Relaxed surfaces of Sr3Cu2Ga3 (C2/m)

Miller indices refer to the conventional cell with roughly a = 17.6 Å, b = 4.2 Å, c = 5.5 Å, beta = 99.4°. A slab's termination, or an adsorbate's site, needn't be the most stable one. Unless it was free, the lattice is the bulk crystal's, which may come from another functional.

A (100) slab (4 Cu, 6 Ga and 6 Sr atoms), relaxed in r2SCAN with the first 6 atoms held:
16
Lattice="4.1958 0 0 0 5.583 0 0 0 29.9798" pbc="T T F"
Sr 0 2.716 13.686
Ga 2.098 5.508 13.686
Ga 2.098 2.694 16.297
Sr 0 5.414 16.294
Cu 0 2.521 17.502
Cu 2.098 1.478 18.464
Sr 2.098 1.43 7.606
Ga 0 4.433 7.863
Cu 2.098 4.084 8.981
Cu 0 2.931 9.818
Sr 0 0.061 11.089
Ga 2.098 2.798 11.079
Sr 2.098 4.196 19.517
Ga 0 1.455 19.773
Ga 0 3.58 21.934
Sr 2.098 1.002 22.281

A (001) slab (6 Cu, 9 Ga and 9 Sr atoms), relaxed in r2SCAN with the first 11 atoms held:
24
Lattice="4.1958 0 0 2.0979 8.7125 0 0 0 31.5844" pbc="T T F"
Sr 4.196 3.965 12.871
Ga 2.098 1.378 13.207
Sr 2.098 7.503 13.543
Cu 4.196 5.633 15.526
Ga 2.098 4.416 15.553
Sr 4.196 1.837 15.96
Cu 2.098 6.753 16.395
Ga 4.196 7.97 16.368
Sr 4.196 4.884 18.377
Ga 2.098 2.296 18.714
Sr 2.098 8.421 19.05
Sr 2.095 4.756 7.57
Ga 4.191 6.837 8.748
Cu 4.195 4.485 9.852
Sr 4.195 0.671 10.151
Ga 2.097 3.304 10.403
Cu 2.098 5.819 10.488
Ga 4.197 6.855 11.223
Cu 4.196 6.696 20.977
Ga 2.098 5.502 21.218
Sr 4.196 2.878 21.516
Ga 2.098 0.392 21.624
Cu 2.098 7.908 21.941
Sr 4.197 6.668 23.833

A (20-1) slab (6 Cu, 9 Ga and 9 Sr atoms), relaxed in r2SCAN with the first 8 atoms held:
24
Lattice="4.1958 0 0 2.0979 9.5432 0 0 0 29.3273" pbc="T T F"
Sr 2.098 7.116 12.728
Ga 4.196 9.458 13.883
Sr 2.098 3.594 14.023
Cu 4.196 0.924 14.563
Ga 4.196 5.902 15.241
Cu 2.098 1.337 15.92
Sr 2.098 8.209 16.46
Ga 4.196 2.346 16.6
Sr 4.196 0.237 7.818
Sr 2.098 5.888 8.934
Ga 2.098 2.296 8.998
Cu 4.196 3.354 9.567
Ga 4.196 8.289 9.919
Cu 2.098 3.779 10.934
Sr 4.196 1.059 11.456
Ga 4.196 4.817 11.557
Sr 2.098 4.658 17.464
Ga 4.196 6.594 18.918
Sr 2.098 1.337 19.393
Cu 2.098 7.65 19.439
Ga 4.196 3.934 19.782
Cu 4.196 8.123 20.827
Ga 2.098 9.071 21.384
Sr 2.098 5.571 21.543

A (201) slab (6 Cu, 9 Ga and 9 Sr atoms), relaxed in r2SCAN with the first 8 atoms held:
24
Lattice="4.1958 0 0 2.0979 11.0943 0 0 0 27.7881" pbc="T T F"
Sr 4.196 3.531 12.025
Sr 4.196 7.376 12.611
Ga 2.098 1.494 13.659
Cu 4.196 10.141 14.088
Ga 2.098 5.296 14.187
Cu 4.196 0.451 14.286
Ga 2.098 9.099 14.715
Sr 4.196 3.217 15.763
Sr 2.098 11.037 7.876
Sr 4.196 3.993 8.308
Ga 4.196 9.047 9.344
Ga 2.098 1.867 9.69
Cu 2.098 7.97 9.72
Cu 4.196 6.632 9.79
Ga 2.098 5.578 10.446
Sr 2.098 10.802 11.451
Sr 4.196 6.962 16.114
Sr 4.196 10.851 17.216
Ga 2.098 8.412 18.043
Ga 2.098 5.589 18.281
Cu 2.098 3.128 18.432
Ga 4.196 1.967 18.628
Cu 4.196 4.449 18.591
Sr 4.196 7.245 20.103
